Relaxed surfaces of LuMgGaS4 (Imma)

Miller indices refer to the conventional cell with roughly a = 7.5 Å, b = 7.5 Å, c = 10.6 Å. A slab's termination, or an adsorbate's site, needn't be the most stable one. Unless it was free, the lattice is the bulk crystal's, which may come from another functional.

A (110) slab (8 Ga, 8 Lu, 8 Mg and 32 S atoms), relaxed in r2SCAN with the first 26 atoms held:
56
Lattice="7.5513 0 0 0.1778 15.1015 0 0 0 25.8542" pbc="T T F"
S 7.535 3.857 11.453
S 7.624 11.408 11.453
S 3.958 3.878 11.626
Lu 1.989 5.628 11.6
Ga 5.765 5.628 11.6
S 7.572 7.378 11.574
S 4.047 11.429 11.626
Lu 2.078 13.179 11.6
Ga 5.854 13.179 11.6
S 7.661 14.928 11.574
S 3.995 7.399 11.748
S 4.084 14.949 11.748
Mg 0.072 1.832 12.927
Mg 0.161 9.383 12.927
S 5.684 5.689 14.106
S 5.773 13.24 14.106
S 2.163 5.694 14.228
S 2.252 13.245 14.228
S 5.616 1.716 14.28
Lu 3.89 3.705 14.254
Ga 3.934 7.48 14.254
S 5.705 9.266 14.28
Lu 3.979 11.256 14.254
Ga 4.023 15.031 14.254
S 2.096 1.72 14.401
S 2.184 9.271 14.401
S 5.387 2.145 8.63
S 6.275 9.664 8.568
S 1.439 2.038 8.719
S 1.558 13.037 8.821
Mg 4.029 4.327 8.882
S 2.157 9.463 8.868
S 6.136 5.509 8.972
S 2.114 5.721 8.96
Lu 0.357 7.655 9.023
Lu 7.38 14.96 9.034
Ga 7.242 3.412 9.25
Ga 0.503 11.029 9.211
S 5.487 13.379 9.29
Mg 4.28 9.527 10.09
Mg 3.525 1.632 10.213
Mg 0.258 13.405 15.712
Mg 6.384 6.005 16.416
Ga 1.672 9.731 16.607
Ga 2.306 1.413 16.678
S 4.218 7.145 16.743
S 4.239 15.069 16.689
Lu 5.961 2.009 16.819
Mg 2.011 5.54 16.755
Lu 5.799 9.312 16.855
S 7.564 11.248 16.947
S 3.536 3.403 17.038
S 3.67 10.779 17.041
S 7.493 4.077 17.194
S 0.376 0.334 17.274
S 0.532 7.772 17.302

A (116) slab (14 Ga, 14 Lu, 14 Mg and 56 S atoms), relaxed in r2SCAN with the first 42 atoms held:
98
Lattice="10.6161 0 0 0.2972 16.8028 0 0 0 26.5893" pbc="T T F"
S 10.739 7.622 11.013
S 5.455 15.8 11.132
Lu 8.111 7.543 11.166
Ga 2.951 15.944 11.166
S 0.448 16.089 11.2
S 5.482 7.464 11.319
S 8.186 10.087 11.844
S 2.553 1.521 11.953
Ga 0.05 1.656 12.014
Mg 1.451 5.858 12.011
Lu 0.198 10.057 12.014
Mg 9.562 14.257 12.018
S 8.162 1.791 12.075
S 2.827 10.027 12.184
S 5.53 12.651 12.709
S 10.565 4.026 12.829
Ga 8.061 4.17 12.862
S 5.557 4.315 12.896
Lu 2.902 12.572 12.862
S 0.273 12.493 13.015
S 2.977 15.116 13.541
S 7.96 6.549 13.65
Mg 4.055 2.483 13.714
Ga 5.457 6.685 13.71
Mg 6.858 10.887 13.707
Lu 5.605 15.086 13.71
S 2.953 6.82 13.771
S 8.234 15.056 13.88
S 0.024 0.877 14.405
S 5.356 9.055 14.525
Lu 8.012 0.798 14.559
Ga 2.852 9.199 14.559
S 0.348 9.343 14.592
S 5.383 0.719 14.712
S 8.087 3.342 15.237
S 2.751 11.578 15.346
Lu 0.099 3.312 15.407
Mg 9.462 7.511 15.41
Ga 0.248 11.713 15.407
Mg 1.649 15.915 15.403
S 8.36 11.849 15.468
S 2.728 3.282 15.577
S 10.621 14.45 7.393
S 0.492 6.271 7.59
S 5.632 14.181 7.574
S 4.769 6.07 7.657
Lu 8.077 14.578 8.046
Ga 2.721 6.525 8.267
S 8.065 0.197 8.527
S 2.435 8.781 8.537
S 8.477 8.687 8.631
Lu 0.312 16.713 8.68
Ga 0.155 8.335 8.762
S 2.908 16.668 8.811
Mg 1.158 13.01 8.869
Mg 10.17 4.75 9.24
S 5.309 2.642 9.295
S 5.797 11 9.268
Lu 2.818 2.309 9.538
S 0.143 2.441 9.508
S 10.585 11.031 9.542
Ga 5.416 13.295 9.588
Ga 8.133 10.866 9.672
Lu 5.349 5.101 9.973
S 2.639 4.978 10.17
Mg 4.228 9.337 10.249
S 8.045 13.298 10.25
Mg 6.546 0.854 10.268
S 3.062 13.489 10.333
S 8.052 5.014 10.439
S 10.763 14.148 16.17
S 5.378 5.917 16.272
Ga 8.153 14.134 16.341
S 5.799 14.464 16.334
Lu 2.77 5.848 16.378
S 0.132 5.696 16.515
Ga 5.383 0.324 16.973
Lu 5.575 8.419 16.966
S 2.888 8.375 17.057
Mg 6.94 4.365 17.169
Mg 4.423 12.79 17.248
S 7.978 16.697 17.194
S 8.116 8.366 17.3
S 3.124 0.184 17.525
S 0.13 1.997 17.693
Ga 3.216 2.489 17.703
S 10.748 10.802 17.778
Lu 8.068 10.905 17.822
Mg 2.609 10.64 17.898
S 5.534 2.467 18.089
S 5.469 10.748 18.108
Mg 8.394 1.962 18.234
Ga 0.09 4.165 18.395
Lu 0.334 13.214 18.495
S 8.369 13.403 18.684
S 2.37 4.363 18.855
S 2.789 12.846 19.015
S 8.552 4.253 19.129

A (211) slab (8 Ga, 8 Lu, 8 Mg and 32 S atoms), relaxed in r2SCAN with the first 22 atoms held:
56
Lattice="7.5513 0 0 3.712 12.5717 0 0 0 27.9816" pbc="T T F"
Ga 5.606 0.559 11.689
Ga 3.687 6.845 11.689
Lu 7.462 6.845 11.689
Mg 5.545 10.846 12.088
S 9.431 8.442 12.404
S 3.835 2.167 12.466
S 7.356 2.12 12.579
S 5.457 8.388 12.57
Lu 5.562 3.982 13.283
S 3.768 5.843 13.987
S 9.379 12.147 13.995
S 7.289 5.796 14.099
S 5.405 12.093 14.161
Mg 9.291 9.689 14.477
Lu 3.662 1.118 14.876
Ga 7.437 1.118 14.876
Ga 5.518 7.404 14.876
Mg 1.744 5.119 15.276
S 5.63 2.715 15.592
S 3.747 9.012 15.654
S 1.656 2.661 15.758
S 7.267 8.965 15.766
S 3.143 4.868 7.41
S 5.507 10.914 7.691
S 9.112 11.31 7.792
Mg 5.723 8.665 8.425
Lu 7.526 0.113 8.609
Ga 7.173 12.122 8.738
Ga 2.197 6.153 8.847
S 2.305 1.553 8.932
S 7.831 7.682 9.055
Mg 4.281 3.648 9.21
S 3.665 7.916 9.435
S 5.904 1.834 9.581
Lu 9.371 9.729 9.978
S 1.885 5.143 10.91
S 5.383 5.283 10.883
S 7.58 11.447 10.928
S 3.548 11.514 10.866
Mg 1.762 2.522 11.206
Lu 5.691 10.791 16.57
S 0.103 0.115 17.166
S 3.684 0.041 17.25
S 9.235 6.443 17.257
S 5.444 6.031 17.383
Mg 4.607 3.661 17.779
Ga 0.906 2.191 17.982
Lu 3.664 7.889 17.986
Mg 9.361 11.753 18.156
Lu 7.71 5.226 18.849
S 5.497 9.625 18.968
S 6.564 2.881 19.062
S 2.437 3.374 19.068
S 9.465 9.618 19.207
Ga 7.455 8.631 19.371
S 7.468 6.898 20.689

A (103) slab (16 Ga, 16 Lu, 16 Mg and 64 S atoms), relaxed in r2SCAN with the first 42 atoms held:
112
Lattice="12.9468 0 0 4.4337 14.4897 0 0 0 28.1444" pbc="T T F"
S 12.968 5.936 11.822
S 15.185 13.181 11.822
Mg 9.742 2.961 12.053
Mg 11.959 10.206 12.053
Lu 0 0 12.459
Ga 6.473 0 12.459
Lu 1.108 3.622 12.459
Lu 2.217 7.245 12.459
Ga 8.69 7.245 12.459
Lu 3.325 10.867 12.459
Mg 5.422 4.283 12.866
Mg 7.638 11.528 12.866
S 2.195 1.309 13.096
S 4.412 8.554 13.096
S 8.562 1.122 13.279
S 9.793 5.147 13.279
S 10.779 8.366 13.279
S 12.01 12.392 13.279
S 3.162 4.975 13.403
S 5.379 12.22 13.403
Ga 11.894 6.265 14.072
Ga 14.111 13.509 14.072
S 5.461 0.31 14.741
S 7.678 7.555 14.741
S 11.777 0.138 14.866
S 13.009 4.163 14.866
S 13.994 7.383 14.866
S 15.226 11.408 14.866
S 6.428 3.975 15.048
S 8.645 11.22 15.048
Mg 3.202 1.001 15.279
Mg 5.419 8.246 15.279
Lu 7.515 1.662 15.685
Ga 2.15 5.284 15.685
Lu 8.624 5.284 15.685
Lu 9.732 8.907 15.685
Ga 4.367 12.529 15.685
Lu 10.841 12.529 15.685
Mg 11.828 2.323 16.092
Mg 14.045 9.568 16.092
S 10.819 6.593 16.323
S 13.036 13.838 16.323
S 5.715 4.175 8.123
S 13.221 7.808 8.127
S 8.043 11.435 8.148
S 14.182 11.538 8.086
S 11.242 0.702 8.326
S 12.237 3.984 8.311
S 6.61 7.981 8.429
S 4.334 0.574 8.549
Ga 10.479 2.722 8.636
Mg 3.692 4.873 9.139
Ga 13.462 9.745 9.09
Mg 6.015 12.08 9.146
Lu 6.312 1.965 9.319
Lu 7.44 5.727 9.335
Lu 9.894 12.793 9.333
Ga 13.075 1.975 9.423
Lu 8.748 9.23 9.373
Mg 12.081 6.331 9.558
Mg 14.237 13.356 9.573
S 8.688 3.29 9.762
S 11.04 10.473 9.83
S 2.223 3.057 10.019
S 9.717 6.853 9.971
S 5.672 14.383 10.018
S 4.472 10.55 10.059
S 11.973 14.261 10.078
S 3.56 6.991 10.157
Ga 5.341 8.466 10.314
Ga 3.346 0.919 10.721
S 11.988 2.279 11.525
S 14.164 9.535 11.454
S 7.581 9.306 11.647
S 8.836 13.349 11.64
S 5.354 2.106 11.68
S 6.763 5.952 11.722
S 6.294 13.822 16.422
S 3.27 3.178 16.465
S 4.222 6.426 16.504
S 5.476 10.468 16.497
S 9.582 3.006 16.619
S 11.84 10.239 16.691
Ga 5.278 4.366 17.423
Ga 7.717 11.308 17.831
S 9.498 12.783 17.988
S 6.401 2.227 18.125
S 7.386 5.391 18.126
S 14.032 5.513 18.066
S 8.586 9.224 18.086
S 16.287 12.921 18.173
S 14.964 9.301 18.314
S 12.882 1.994 18.383
Mg 11.767 6.418 18.572
Mg 13.923 13.443 18.587
Ga 8.495 3.309 18.721
Lu 2.311 3.319 18.826
Lu 3.164 6.982 18.812
Lu 4.309 10.544 18.772
Lu 5.618 14.047 18.81
Mg 4.932 0.411 19.005
Mg 7.043 7.694 18.998
Ga 12.542 10.029 19.054
Ga 11.092 2.563 19.508
S 4.29 4.71 19.596
S 6.447 11.793 19.716
S 9.333 1.301 19.833
S 10.329 4.582 19.819
S 2.909 1.109 20.022
S 5.014 8.339 19.997
S 12.783 11.966 20.017
S 11.822 8.236 20.058

A (105) slab (20 Ga, 20 Lu, 20 Mg and 80 S atoms), relaxed in r2SCAN with the first 50 atoms held:
140
Lattice="15.1529 0 0 -3.7882 19.351 0 0 0 25.5597" pbc="T T F"
Mg 1.894 15.407 10.97
Mg 9.471 15.407 10.97
S 5.682 1.799 11.058
S 13.259 1.799 11.058
S -0.211 11.466 11.218
S 3.999 11.466 11.218
S 7.366 11.466 11.218
S 11.575 11.466 11.218
S 1.894 1.704 11.386
S 9.471 1.704 11.386
Ga -1.894 13.248 11.748
Ga 5.682 13.248 11.748
S 5.682 5.44 12.11
S 13.259 5.44 12.11
S -0.211 15.03 12.278
S 3.999 15.03 12.278
S 7.366 15.03 12.278
S 11.575 15.03 12.278
S 1.894 5.346 12.438
S 9.471 5.346 12.438
Mg 1.894 11.088 12.525
Mg 9.471 11.088 12.525
Lu 0 7.144 12.78
Lu 3.788 7.144 12.78
Lu 7.576 7.144 12.78
Lu 11.365 7.144 12.78
Ga -1.894 16.82 12.78
Ga 5.682 16.82 12.78
Mg 5.682 3.2 13.034
Mg 13.259 3.2 13.034
S 5.682 8.943 13.122
S 13.259 8.943 13.122
S -3.578 18.61 13.282
S -0.211 18.61 13.282
S 3.999 18.61 13.282
S 7.366 18.61 13.282
S 1.894 8.848 13.449
S 9.471 8.848 13.449
Ga 1.894 1.041 13.812
Ga 9.471 1.041 13.812
S -1.894 12.584 14.174
S 5.682 12.584 14.174
S 0.211 2.823 14.342
S 3.578 2.823 14.342
S 7.787 2.823 14.342
S 11.154 2.823 14.342
S 1.894 12.49 14.502
S 9.471 12.49 14.502
Mg 1.894 18.232 14.589
Mg 9.471 18.232 14.589
S 9.697 10.716 7.746
S 11.671 1.043 8.032
S 0.332 0.55 8.079
S 3.97 1.583 8.065
S 2.051 10.361 8.055
S 5.954 10.438 8.11
S 7.812 1.225 8.233
S -1.728 10.482 8.187
Ga 9.713 19.175 8.195
Ga 5.949 2.373 8.689
S -0.793 4.426 8.824
S 2.943 5.428 8.847
Lu 3.938 11.956 8.78
Lu 0.251 12.075 8.771
Lu 7.814 12.215 8.768
Lu 11.485 12.26 8.816
S 6.732 4.556 8.886
S 2.147 14.104 8.923
Mg 2.257 8.008 9.009
S 9.612 14.056 8.978
Ga 12.669 2.882 9.074
S 11 4.432 9.093
Mg 9.814 8.814 9.112
S 5.798 13.863 9.134
S -1.64 13.955 9.096
Mg -0.416 15.961 9.507
Mg 4.323 15.604 9.62
Ga 4.972 5.694 9.816
S 1.728 17.506 9.834
Ga 12.749 5.708 9.875
S 9.419 17.703 9.943
S 11.852 7.865 10.102
Lu 3.767 0.266 10.215
S 0.13 7.866 10.228
S 4.43 7.988 10.183
Ga 6.197 9.545 10.24
S 7.904 8.01 10.257
Ga -1.431 9.53 10.273
S 5.618 17.531 10.326
Lu 7.535 0.07 10.447
Mg 8.887 3.999 10.421
Mg 1.502 4.132 10.35
S -1.857 17.582 10.424
Lu 0.096 0.021 10.684
Lu 11.266 0.008 10.686
Lu 7.481 14.267 14.875
Lu 11.463 14.281 14.874
Mg -1.311 10.289 15.138
Lu 0.042 14.218 15.113
S 5.645 16.057 15.135
Mg 6.075 10.156 15.209
S -1.83 16.109 15.234
Ga 1.379 4.743 15.319
Ga 9.007 4.758 15.287
S -0.328 6.279 15.303
S 7.446 6.423 15.332
Lu 3.809 14.022 15.345
S 3.146 6.3 15.377
S 10.877 6.423 15.458
S 9.522 15.936 15.617
Ga 2.604 8.594 15.744
Ga 9.98 8.58 15.685
S 2.06 16.133 15.726
Mg -0.535 18.035 15.94
Mg 4.204 17.678 16.053
S 1.779 0.425 16.426
Mg 12.915 5.474 16.448
S 9.216 0.333 16.463
S 11.729 9.856 16.467
Ga 10.061 11.406 16.486
S 5.43 0.184 16.636
S 13.118 0.232 16.582
Mg 5.32 6.28 16.551
Lu 11.244 2.029 16.743
S 4.634 8.861 16.713
S 0.845 9.732 16.674
S 8.37 9.862 16.735
Lu -0.238 2.074 16.792
Lu 7.326 2.214 16.789
Lu 3.639 2.332 16.78
Ga 1.627 11.915 16.871
S -0.236 13.064 17.326
S 9.305 3.806 17.373
Ga 9.228 14.464 17.365
S 1.622 3.85 17.45
S 5.525 3.928 17.505
S 3.606 12.705 17.494
S 11.059 13.245 17.528
S 7.245 13.738 17.481
S 13.033 3.572 17.814

A (111) slab (10 Ga, 10 Lu, 10 Mg and 40 S atoms), relaxed in r2SCAN with the first 24 atoms held:
70
Lattice="10.6161 0 0 -5.209 11.9813 0 0 0 27.2861" pbc="T T F"
Mg 1.451 11.368 11.834
S -2.53 7.307 12.332
Lu 2.704 1.175 12.43
S 5.332 1.34 12.378
Lu 0.099 7.166 12.43
S 0.075 1.011 12.483
S 2.728 7.025 12.529
Mg -1.253 2.964 13.027
S 5.257 4.68 13.494
S -2.656 10.697 13.481
Ga 2.753 4.758 13.62
Ga 5.457 10.749 13.62
S 0.249 4.837 13.746
S 2.953 10.802 13.758
Mg 6.759 6.553 14.213
S 2.778 2.492 14.711
Lu 5.407 2.351 14.809
Lu 2.803 8.341 14.809
S 5.431 8.506 14.757
S 8.036 2.209 14.908
S 0.174 8.177 14.862
Mg -1.154 10.13 15.406
S 2.652 5.881 15.86
S 5.356 11.846 15.873
S 0.147 10.81 7.513
S 5.15 10.645 7.591
Lu 2.722 10.439 7.843
S -0.568 2.375 8.695
S 2.168 8.205 8.835
S 5.805 2.722 8.92
S -2.268 8.603 9.011
Mg 4.79 0.552 9.083
Ga 0.007 9.084 9.063
Ga 7.949 2.288 9.582
Lu -5.149 11.92 9.735
S 5.397 5.929 9.863
Mg 0.828 3.844 10.005
S 2.756 11.962 9.961
S -0.081 5.976 10.087
Lu -2.639 6.223 10.066
S -2.552 11.979 10.058
Mg 4.009 7.783 10.573
Ga 5.312 3.952 11.099
Ga -2.653 9.597 11.231
S 7.835 3.765 11.311
S -0.11 9.624 11.316
S 5.539 9.71 11.333
S 2.856 3.645 11.35
S 0.399 11.904 15.803
S -2.312 5.717 15.918
Ga 0.179 6.046 15.887
Ga 8.117 0.042 15.95
Mg 1.732 1.562 16.769
Lu 5.601 9.449 17.106
S 5.514 3.397 17.207
S 2.971 9.572 17.193
S 0.184 3.352 17.443
Lu 8.171 3.394 17.372
S -2.458 9.196 17.467
Ga 5.328 1.083 17.813
Ga -2.856 6.94 17.845
S 0.148 7.15 17.943
Mg 4.04 5.094 17.962
S 7.631 0.892 18.213
S 5.461 7.1 18.205
Mg 2.494 7.571 18.42
S 3.276 0.832 18.524
Lu 0.278 5.059 19.274
S 8.265 5.225 19.372
S 2.7 5.631 19.886

A (121) slab (16 Ga, 16 Lu, 16 Mg and 64 S atoms), relaxed in r2SCAN with the first 42 atoms held:
112
Lattice="12.9468 0 0 4.1675 14.5161 0 0 0 28.1209" pbc="T T F"
S 8.562 1.242 11.829
S 10.646 8.5 11.829
Mg 11.828 4.293 12.049
Mg 13.912 11.551 12.049
Lu 0 0 12.45
Ga 6.473 0 12.45
Lu 7.515 3.629 12.45
Lu 2.084 7.258 12.45
Ga 8.557 7.258 12.45
Lu 9.599 10.887 12.45
Mg 3.202 2.965 12.852
Mg 5.286 10.223 12.852
S 6.469 6.016 13.072
S 8.553 13.274 13.072
S 5.461 2.17 13.22
S 7.545 9.428 13.22
S 12.835 6.092 13.322
S 14.919 13.35 13.322
S 11.777 2.203 13.43
S 13.861 9.461 13.43
Ga 9.677 0.985 14.06
Ga 11.761 8.243 14.06
S 9.66 7.026 14.691
S 11.744 14.284 14.691
S 8.602 3.136 14.799
S 10.686 10.394 14.799
S 3.029 7.058 14.901
S 5.113 14.316 14.901
S 2.022 3.212 15.049
S 4.106 10.47 15.049
Mg 5.288 6.263 15.269
Mg 7.372 13.521 15.269
Lu 6.407 1.97 15.671
Ga 12.88 1.97 15.671
Lu 13.922 5.599 15.671
Lu 8.491 9.228 15.671
Ga 14.964 9.228 15.671
Lu 16.006 12.857 15.671
Mg 9.609 4.935 16.072
Mg 11.693 12.193 16.072
S 10.792 0.728 16.292
S 12.876 7.986 16.292
S 10.417 6.791 8.062
S 2.939 3.048 8.231
S 11.742 10.397 8.205
S 12.709 13.782 8.191
S 5.024 10.554 8.326
S 4.151 6.429 8.682
Ga 13.395 11.741 8.688
S 6.491 13.989 8.727
S 10.778 2.834 8.951
Lu 0.684 1.973 9.235
Lu 9.276 4.966 9.192
Lu 10.548 12.527 9.213
Lu 3.211 8.828 9.343
Ga 4.854 12.569 9.434
Mg 4.887 2.511 9.452
Ga 2.556 4.923 9.525
Mg 11.655 8.155 9.506
Mg 6.918 9.582 9.494
Mg 9.802 0.8 9.682
S 6.678 4.042 9.893
S 15.1 11.252 9.934
S 16.292 14.366 9.854
S 13.352 4.411 10.02
S 8.502 11.279 10.043
S 7.5 7.325 10.147
S 13.993 7.797 10.109
S 5.382 0.271 10.231
Ga 5.568 6.105 10.644
Ga 7.419 13.848 10.892
S 2.061 1.355 11.506
S 3.556 5.047 11.635
S 4.284 8.509 11.582
S 11.63 12.351 11.554
S 9.592 5.123 11.745
S 5.504 12.335 11.665
S 11.846 4.105 16.376
S 4.206 0.72 16.539
S 4.935 4.181 16.486
S 7.154 11.409 16.456
S 6.43 7.874 16.615
S 13.975 11.393 16.567
Ga 5.239 9.897 17.229
Ga 2.922 3.123 17.476
S 3.109 8.957 17.89
S 7.445 1.431 18.012
S 0.99 1.903 17.974
S 8.085 4.817 18.101
S 4.156 12.465 18.077
S 1.812 5.186 18.228
S 10.505 12.493 18.186
S 9.313 9.378 18.266
Mg 11.635 8.428 18.439
Mg 9.783 1.073 18.615
Ga 5.934 4.306 18.596
Mg 5.74 14.162 18.627
Mg 3.604 6.717 18.669
Ga 7.804 11.175 18.687
Lu 5.279 0.4 18.778
Lu 12.161 4.262 18.929
Lu 7.806 7.255 18.886
Lu 15.057 11.217 18.908
S 10.66 6.394 19.169
S 4.34 2.799 19.439
S 6.167 9.755 19.394
Ga 12.21 12.003 19.433
S 7.634 13.19 19.795
S 5.552 6.18 19.89
S 12.896 9.963 19.93
S 13.863 13.348 19.916
S 11.021 2.437 20.059

A (013) slab (8 Ga, 8 Lu, 8 Mg and 32 S atoms), relaxed in r2SCAN with the first 22 atoms held:
56
Lattice="7.4363 0 0 3.7182 12.5699 0 0 0 28.1891" pbc="T T F"
Lu 3.718 5.72 11.821
Ga 5.577 12.005 11.821
Ga 9.295 12.005 11.821
Mg 7.436 8.005 12.222
S 3.718 10.477 12.527
S 7.436 10.489 12.553
S 1.895 4.08 12.784
S 5.541 4.08 12.784
Lu 3.718 2.295 13.439
S 1.895 0.51 14.095
S 5.541 0.51 14.095
S 3.718 6.671 14.326
S 7.436 6.683 14.352
Mg 3.718 9.155 14.657
Ga 1.859 5.155 15.058
Ga 5.577 5.155 15.058
Lu 7.436 11.44 15.058
Mg 7.436 1.155 15.459
S 3.718 3.627 15.764
S 7.436 3.639 15.79
S 5.613 9.8 16.021
S 9.259 9.8 16.021
S 1.655 1.584 7.351
S 7.829 7.49 7.665
S 4.184 7.753 7.787
Lu 0.317 0.046 8.663
Ga 5.885 6.673 8.699
Mg 7.622 9.569 8.873
Mg 2.915 2.331 9.146
Ga 8.892 5.981 9.062
S 7.015 4.661 9.18
S 3.308 4.702 9.335
S 9.458 11.026 9.286
S 5.683 10.883 9.509
Lu 3.771 9.114 9.953
S 5.552 7.446 10.932
S 9.319 7.473 10.861
S 7.467 1.014 11.022
S 3.717 0.949 11.067
Mg 7.394 3.528 11.397
Lu 7.599 8.07 16.902
S 1.839 6.069 17.275
S 5.566 6.408 17.429
S 7.09 12.526 17.528
S 10.776 12.497 17.498
Ga 5.226 11.285 17.77
Mg 3.315 2.402 18.032
Lu 7.26 4.517 18.225
Mg 3.494 7.747 18.195
S 5.303 3.125 19.208
S 8.8 8.562 19.353
S 4.706 9.704 19.357
S 1.421 2.908 19.479
Lu 6.897 1.262 19.669
Ga 9.997 10.344 19.875
S 9.69 12.003 21.203
